Relaxed point defects in Sc2MoO6 (P42/mnm)

Each is one defect in a periodic cell, named by the atoms that it adds and removes. Nearby atoms may have rearranged, and its site needn't be the most stable one. Unless it was free, the lattice is the bulk crystal's, which may come from another functional.

Cr in place of one Sc atom (CrMo8O48Sc15, charge +3), loosely relaxed in r2SCAN:
72
Lattice="-9.5051 0 0 0 -9.5051 0 -4.7525 -4.7525 9.3078" pbc="T T T"
O -8.183 -8.177 0.046
O -8.167 -3.357 0.018
O -3.401 -3.394 0.036
O -6.159 -1.351 0.026
O -1.352 -1.334 0.033
O -5.645 -8.596 1.415
O -8.602 -5.66 1.409
O -3.868 -5.666 1.388
O -0.912 -3.866 1.418
O -5.689 -3.849 1.416
O -3.85 -0.901 1.409
O -0.869 -8.634 1.536
Sc -2.391 -7.153 1.515
Sc -7.114 -7.125 1.504
Sc -7.189 -2.353 1.55
Sc -2.377 -2.381 1.568
O -8.712 -10.328 1.815
Sc -4.719 -4.757 3.013
Sc -4.767 -9.523 3.086
O -8.095 -8.181 3.146
Sc -9.512 -4.752 3.086
O -10.932 -10.96 3.246
Cr -9.211 -9.437 3.238
O -3.286 -8.038 3.237
O -6.256 -6.269 3.23
O -10.996 -6.236 3.232
O -3.281 -3.29 3.235
O -6.218 -11.026 3.262
O -8.027 -3.275 3.273
O -10.348 -8.634 4.289
O -8.572 -10.368 4.443
Mo -11.806 -11.818 4.587
O -3.743 -10.535 4.636
O -5.785 -8.466 4.644
Mo -2.481 -7.043 4.596
O -8.452 -5.799 4.616
Mo -6.951 -2.564 4.643
O -3.769 -5.766 4.66
O -10.524 -3.757 4.66
O -5.702 -3.842 4.689
Mo -6.998 -7.006 4.797
O -6.293 -10.957 6.009
O -3.179 -8.11 6.005
O -8.028 -8.009 6.037
O -10.919 -6.35 6.004
O -8.071 -3.234 6.007
O -10.965 -10.947 6.055
O -3.257 -3.268 6.096
Sc -4.724 -9.543 6.201
Sc -9.609 -9.382 6.195
O -6.175 -6.186 6.151
Sc -9.525 -4.774 6.198
Sc -4.578 -4.719 6.303
Sc -11.879 -11.904 7.725
Sc -7.265 -11.784 7.734
O -8.659 -10.319 7.802
Sc -7.172 -7.197 7.833
Sc -11.924 -7.119 7.78
O -10.411 -13.376 7.866
O -5.697 -13.305 7.884
O -13.355 -10.417 7.892
O -10.432 -8.555 7.89
O -5.642 -8.603 7.866
O -8.605 -5.669 7.887
O -13.372 -5.627 7.991
Mo -4.92 -14.116 9.296
O -8.137 -12.885 9.279
O -10.865 -10.863 9.286
O -6.142 -10.878 9.286
Mo -9.558 -9.495 9.3
Mo -4.768 -9.518 9.305
Mo -9.517 -4.775 9.302

Cr in place of one Sc atom (CrMo8O48Sc15, charge +1, atomic moments summing to 1.9 μB), loosely relaxed in r2SCAN:
72
Lattice="-9.5051 0 0 0 -9.5051 0 -4.7525 -4.7525 9.3078" pbc="T T T"
O -8.14 -8.143 0.006
O -3.408 -8.126 0.006
O -6.111 -6.127 0.031
O -1.38 -6.114 0.012
Mo -4.671 -4.751 0.02
O -8.165 -3.365 0
O -3.378 -3.393 0.003
Mo -9.444 -0.018 0.03
O -5.664 -8.621 1.425
O -8.612 -5.666 1.413
O -3.86 -5.638 1.436
O -0.9 -3.85 1.417
O -5.678 -3.817 1.397
O -3.851 -0.909 1.405
Sc -7.124 -7.125 1.542
Sc -7.158 -2.345 1.543
Sc -2.319 -2.312 1.54
O -0.91 -8.653 1.571
Sc -2.337 -7.183 1.55
O -8.65 -0.823 1.581
Cr -9.68 -9.556 3.137
Sc -4.745 -9.526 3.087
Sc -9.49 -4.754 3.09
Sc -4.878 -4.654 3.089
O -6.23 -10.982 3.239
O -10.87 -10.9 3.173
O -8.076 -8.115 3.246
O -11.013 -6.203 3.248
O -6.245 -6.245 3.238
O -8.023 -3.285 3.232
O -3.233 -3.244 3.217
O -3.31 -7.999 3.253
O -10.416 -8.589 4.444
Mo -7.218 -11.795 4.641
O -8.567 -10.498 4.555
O -3.717 -10.54 4.628
Mo -7.186 -7.221 4.599
Mo -2.513 -6.987 4.624
O -8.502 -5.787 4.63
O -5.763 -8.507 4.655
O -3.792 -5.702 4.681
O -10.527 -3.74 4.653
O -5.769 -3.719 4.666
Mo -2.443 -2.471 4.733
O -10.986 -10.978 6.049
O -3.215 -8.069 6.022
O -10.947 -6.289 6.026
O -6.266 -10.951 6.058
O -8.044 -8.047 6.073
O -6.245 -6.243 6.081
O -8.038 -3.264 6.067
O -3.29 -3.3 6.104
Sc -4.738 -9.515 6.2
Sc -9.58 -9.446 6.181
Sc -9.466 -4.787 6.198
Sc -4.949 -4.713 6.248
Sc -7.102 -7.117 7.731
Sc -7.154 -11.858 7.768
Sc -11.815 -11.819 7.806
Sc -11.85 -7.17 7.758
O -10.407 -13.365 7.863
O -13.352 -10.41 7.885
O -8.636 -10.395 7.861
O -10.421 -8.611 7.879
O -5.655 -8.618 7.868
O -8.605 -5.666 7.893
O -13.362 -5.64 7.927
O -5.682 -13.328 7.985
Mo -9.519 -14.252 9.3
Mo -4.762 -9.505 9.307
O -10.901 -6.1 9.301
O -6.08 -6.12 9.301

Cr in place of one Sc atom (CrMo8O48Sc15, charge -1, atomic moments summing to 3.7 μB), loosely relaxed in r2SCAN:
72
Lattice="-9.5051 0 0 0 -9.5051 0 -4.7525 -4.7525 9.3078" pbc="T T T"
Mo -9.507 -9.506 0.048
O -3.382 -8.143 0.004
O -6.12 -6.117 0.002
O -1.359 -6.12 0.003
Mo -4.757 -4.754 0.003
O -8.145 -3.382 0.005
O -3.386 -3.382 0.002
O -6.121 -1.357 0.005
O -5.659 -8.605 1.414
O -8.607 -5.656 1.415
O -3.844 -5.659 1.409
O -5.659 -3.844 1.413
O -0.897 -3.844 1.415
O -3.847 -0.895 1.415
Sc -7.157 -7.154 1.546
Sc -2.357 -2.353 1.543
O -8.628 -0.876 1.548
O -0.878 -8.625 1.551
Sc -2.348 -7.155 1.555
Sc -7.157 -2.346 1.554
Cr -9.507 -9.502 3.112
Sc -4.756 -9.498 3.097
Sc -4.753 -4.75 3.111
Sc -9.508 -4.746 3.097
O -6.215 -10.982 3.225
O -10.926 -10.92 3.227
O -8.089 -8.082 3.228
O -3.294 -8.019 3.223
O -10.988 -6.208 3.223
O -6.24 -6.24 3.193
O -8.025 -3.287 3.225
O -3.264 -3.264 3.193
Mo -7.146 -11.86 4.639
Mo -11.854 -11.848 4.627
O -8.515 -10.493 4.554
O -3.741 -10.502 4.643
O -10.496 -8.512 4.558
O -5.765 -8.501 4.65
Mo -7.156 -7.151 4.628
Mo -11.864 -7.142 4.635
O -8.505 -5.762 4.643
O -10.506 -3.737 4.65
O -3.733 -5.771 4.653
O -5.774 -3.73 4.65
O -10.968 -10.964 6.096
O -6.252 -10.957 6.063
O -3.249 -8.05 6.066
O -8.045 -8.041 6.094
O -10.957 -6.254 6.065
O -6.231 -6.229 6.075
O -8.05 -3.25 6.064
O -3.275 -3.273 6.075
Sc -9.504 -9.503 6.175
Sc -4.751 -9.501 6.193
Sc -9.506 -4.75 6.193
Sc -4.754 -4.748 6.228
Sc -11.889 -11.89 7.736
Sc -7.126 -7.127 7.737
Sc -7.128 -11.879 7.757
Sc -11.882 -7.125 7.757
O -10.402 -13.351 7.883
O -5.666 -13.343 7.897
O -13.355 -10.398 7.882
O -8.604 -10.402 7.871
O -10.406 -8.601 7.873
O -5.655 -8.605 7.883
O -13.344 -5.663 7.9
O -8.608 -5.651 7.881
O -12.899 -12.896 9.304
Mo -4.751 -9.504 9.303
O -6.114 -6.109 9.303
Mo -9.504 -4.751 9.303

Cr in place of one Sc atom (CrMo8O48Sc15, charge -3, atomic moments summing to 3.7 μB), loosely relaxed in r2SCAN:
72
Lattice="-9.5051 0 0 0 -9.5051 0 -4.7525 -4.7525 9.3078" pbc="T T T"
O -3.387 -8.152 0.004
O -6.126 -6.121 0.001
O -1.349 -6.115 0.004
O -8.153 -3.385 0.003
O -3.382 -3.376 0.002
O -6.118 -1.349 0.003
Mo -9.508 -9.502 0.056
O -5.663 -8.603 1.412
O -8.607 -5.659 1.415
O -3.843 -5.66 1.406
O -5.659 -3.844 1.409
O -0.9 -3.84 1.412
O -3.844 -0.895 1.415
O -0.881 -8.623 1.602
Sc -7.159 -7.154 1.558
Sc -2.337 -7.166 1.574
Sc -7.17 -2.333 1.571
Sc -2.354 -2.349 1.555
O -8.629 -0.874 1.601
Cr -9.505 -9.505 3.13
Sc -4.761 -9.497 3.1
Sc -4.748 -4.757 3.101
Sc -9.509 -4.742 3.099
O -6.204 -10.967 3.181
O -10.922 -10.919 3.211
O -8.09 -8.087 3.21
O -3.304 -8.031 3.188
O -10.976 -6.198 3.188
O -6.236 -6.234 3.175
O -8.04 -3.298 3.181
O -3.271 -3.267 3.177
Mo -11.857 -11.849 4.63
O -8.508 -10.5 4.573
O -3.736 -10.505 4.641
O -10.503 -8.505 4.579
Mo -7.159 -7.151 4.632
Mo -11.869 -7.138 4.641
O -8.502 -5.767 4.641
O -3.727 -5.777 4.637
O -5.779 -3.725 4.636
Mo -7.133 -2.369 4.64
O -5.771 -8.496 4.652
O -10.512 -3.732 4.651
O -10.964 -10.962 6.114
O -6.239 -10.941 6.102
O -3.26 -8.065 6.098
O -8.047 -8.045 6.115
O -10.942 -6.241 6.098
O -6.232 -6.226 6.086
O -8.067 -3.262 6.103
O -3.278 -3.272 6.085
Sc -9.496 -9.512 6.164
Sc -4.752 -9.504 6.192
Sc -4.751 -4.753 6.243
Sc -9.503 -4.748 6.192
Sc -11.895 -11.895 7.733
Sc -7.104 -11.903 7.734
Sc -11.906 -7.1 7.738
Sc -7.117 -7.117 7.735
O -5.675 -13.333 7.832
O -13.334 -5.674 7.834
O -10.408 -13.351 7.882
O -13.353 -10.402 7.881
O -8.604 -10.403 7.882
O -10.404 -8.603 7.879
O -5.655 -8.6 7.882
O -8.605 -5.652 7.881
O -12.9 -12.895 9.304
Mo -9.511 -9.502 9.302
Mo -4.752 -9.504 9.302
O -6.114 -6.108 9.304
Mo -9.503 -4.75 9.303

Cr in place of one Sc atom (CrMo8O48Sc15, charge -2, atomic moments summing to 4.6 μB), loosely relaxed in r2SCAN:
72
Lattice="-9.5051 0 0 0 -9.5051 0 -4.7525 -4.7525 9.3078" pbc="T T T"
O -3.383 -8.149 0.002
O -6.123 -6.12 0.001
O -1.354 -6.12 0.001
O -8.151 -3.382 0.005
O -3.383 -3.38 0.001
O -6.121 -1.352 0.005
Mo -9.505 -9.504 0.055
O -5.658 -8.605 1.414
O -8.609 -5.655 1.416
O -3.843 -5.66 1.409
O -5.661 -3.842 1.411
O -0.899 -3.846 1.413
O -3.849 -0.894 1.416
O -0.886 -8.617 1.591
Sc -7.158 -7.151 1.554
Sc -2.335 -7.168 1.56
Sc -7.168 -2.335 1.56
Sc -2.354 -2.348 1.554
O -8.622 -0.881 1.593
Cr -9.506 -9.505 3.121
Sc -4.758 -9.495 3.099
Sc -4.751 -4.752 3.1
Sc -9.513 -4.744 3.098
O -6.217 -10.975 3.22
O -10.924 -10.92 3.209
O -8.089 -8.085 3.21
O -3.294 -8.025 3.218
O -10.983 -6.209 3.218
O -6.236 -6.233 3.179
O -8.033 -3.286 3.22
O -3.271 -3.268 3.179
Mo -7.137 -11.87 4.641
Mo -11.855 -11.849 4.63
O -8.509 -10.5 4.576
O -3.742 -10.501 4.641
O -10.504 -8.505 4.58
Mo -7.159 -7.152 4.63
Mo -11.87 -7.138 4.64
O -8.507 -5.761 4.641
O -3.726 -5.778 4.638
O -5.781 -3.722 4.641
O -5.766 -8.502 4.651
O -10.506 -3.737 4.651
O -10.966 -10.961 6.111
O -6.248 -10.952 6.066
O -3.255 -8.053 6.07
O -8.048 -8.042 6.111
O -10.953 -6.247 6.069
O -6.229 -6.227 6.084
O -8.055 -3.255 6.067
O -3.277 -3.275 6.084
Sc -9.502 -9.506 6.171
Sc -4.748 -9.502 6.192
Sc -9.505 -4.753 6.192
Sc -4.75 -4.753 6.241
Sc -11.894 -11.896 7.734
Sc -7.107 -11.9 7.749
Sc -11.901 -7.106 7.748
Sc -7.115 -7.116 7.734
O -5.675 -13.333 7.84
O -13.332 -5.675 7.843
O -10.403 -13.354 7.881
O -13.356 -10.399 7.881
O -8.602 -10.405 7.879
O -10.408 -8.6 7.879
O -5.653 -8.604 7.882
O -8.609 -5.651 7.881
O -12.899 -12.897 9.305
Mo -9.507 -9.504 9.304
Mo -4.752 -9.504 9.303
O -6.112 -6.109 9.304
Mo -9.505 -4.751 9.303

Cr in place of one Sc atom (CrMo8O48Sc15, atomic moments summing to 2.7 μB), loosely relaxed in r2SCAN:
72
Lattice="-9.5051 0 0 0 -9.5051 0 -4.7525 -4.7525 9.3078" pbc="T T T"
Mo -9.462 -9.505 0.028
O -3.403 -8.139 0.004
O -6.123 -6.125 0.013
O -1.383 -6.121 0.008
Mo -4.693 -4.745 0.012
O -8.164 -3.381 0.003
O -3.385 -3.385 0.016
O -6.141 -1.36 0.008
O -5.672 -8.617 1.423
O -8.621 -5.666 1.416
O -3.857 -5.656 1.421
O -5.673 -3.845 1.417
O -0.905 -3.844 1.42
O -3.851 -0.902 1.413
O -0.887 -8.637 1.537
Sc -7.131 -7.116 1.526
Sc -2.312 -2.297 1.547
O -8.652 -0.869 1.527
Sc -2.357 -7.184 1.559
Sc -7.165 -2.379 1.554
Cr -9.556 -9.494 3.115
Sc -4.749 -9.524 3.098
Sc -9.503 -4.763 3.099
Sc -4.81 -4.711 3.108
O -6.234 -10.989 3.23
O -3.316 -8.015 3.236
O -11.01 -6.207 3.228
O -6.253 -6.248 3.228
O -8.037 -3.289 3.238
O -3.253 -3.249 3.211
O -10.927 -10.915 3.254
O -8.099 -8.09 3.256
O -10.504 -8.514 4.547
Mo -7.196 -11.815 4.646
O -8.538 -10.482 4.555
O -3.756 -10.521 4.649
Mo -7.171 -7.188 4.617
Mo -2.402 -7.104 4.635
O -8.508 -5.771 4.644
Mo -2.378 -2.394 4.642
O -5.776 -8.505 4.652
O -3.75 -5.751 4.662
O -10.524 -3.751 4.655
O -5.769 -3.73 4.66
O -10.971 -10.969 6.069
O -6.271 -10.96 6.069
O -8.041 -8.038 6.077
O -3.265 -8.049 6.065
O -10.969 -6.264 6.067
O -6.24 -6.234 6.068
O -8.057 -3.259 6.066
O -3.269 -3.264 6.066
Sc -9.575 -9.453 6.166
Sc -4.745 -9.517 6.198
Sc -9.496 -4.774 6.198
Sc -4.824 -4.723 6.208
Sc -7.115 -7.104 7.736
Sc -7.161 -11.884 7.764
Sc -11.844 -11.834 7.753
Sc -11.876 -7.167 7.762
O -10.414 -13.36 7.88
O -5.667 -13.338 7.945
O -13.364 -10.406 7.887
O -8.624 -10.393 7.87
O -10.416 -8.601 7.88
O -5.673 -8.614 7.883
O -8.618 -5.664 7.89
O -13.357 -5.648 7.932
O -12.894 -12.891 9.305
Mo -4.782 -9.508 9.305
O -6.112 -6.111 9.29
Mo -9.535 -4.756 9.305

Cr in place of one Sc atom (CrMo8O48Sc15, charge +2, atomic moments summing to 0.9 μB), loosely relaxed in r2SCAN:
72
Lattice="-9.5051 0 0 0 -9.5051 0 -4.7525 -4.7525 9.3078" pbc="T T T"
Mo -0.099 -9.43 0.025
O -8.175 -8.156 0.046
O -8.149 -3.378 0.003
O -3.398 -3.383 0.043
O -6.133 -1.366 0.018
O -1.357 -1.343 0.027
O -5.65 -8.597 1.415
O -8.595 -5.65 1.414
O -3.861 -5.676 1.403
O -5.673 -3.863 1.423
O -0.903 -3.855 1.419
O -3.846 -0.899 1.417
Sc -7.107 -7.113 1.508
Sc -2.391 -7.149 1.526
O -0.86 -8.657 1.584
Sc -2.377 -2.383 1.565
Sc -7.211 -2.333 1.552
O -8.668 -10.359 1.69
Sc -4.69 -4.772 3.039
Sc -4.76 -9.511 3.087
Cr -9.278 -9.344 3.144
O -8.144 -8.114 3.133
Sc -9.519 -4.757 3.087
O -6.213 -11.014 3.247
O -10.95 -10.932 3.244
O -3.28 -8.042 3.237
O -6.258 -6.257 3.237
O -10.988 -6.234 3.225
O -3.276 -3.276 3.239
O -8.024 -3.289 3.264
O -8.591 -10.36 4.422
O -10.397 -8.589 4.438
Mo -11.802 -11.797 4.591
O -3.747 -10.522 4.648
O -5.79 -8.459 4.632
Mo -2.405 -7.109 4.615
O -8.454 -5.784 4.635
O -10.521 -3.744 4.648
Mo -6.997 -2.509 4.624
O -3.733 -5.787 4.663
O -5.726 -3.798 4.695
Mo -7.003 -6.997 4.8
O -6.307 -10.935 6.019
O -3.212 -8.089 6.032
O -8.009 -8.011 6.043
O -10.927 -6.313 6.032
O -8.079 -3.214 6.02
O -10.966 -10.971 6.071
Sc -9.51 -9.489 6.13
O -3.263 -3.271 6.094
Sc -4.745 -9.528 6.202
O -6.173 -6.182 6.154
Sc -9.53 -4.74 6.201
Sc -4.575 -4.725 6.283
Sc -11.895 -11.904 7.725
Sc -7.212 -11.82 7.747
Sc -7.184 -7.195 7.836
Sc -11.889 -7.144 7.768
O -10.416 -13.369 7.881
O -5.66 -13.334 7.922
O -13.366 -10.413 7.88
O -8.614 -10.359 7.855
O -10.395 -8.582 7.867
O -5.653 -8.6 7.878
O -8.605 -5.657 7.877
O -13.341 -5.646 7.997
O -8.129 -12.902 9.29
O -10.877 -10.863 9.283
O -6.117 -10.887 9.304
Mo -9.568 -9.488 9.29
Mo -4.76 -9.518 9.306
Mo -9.51 -4.775 9.306
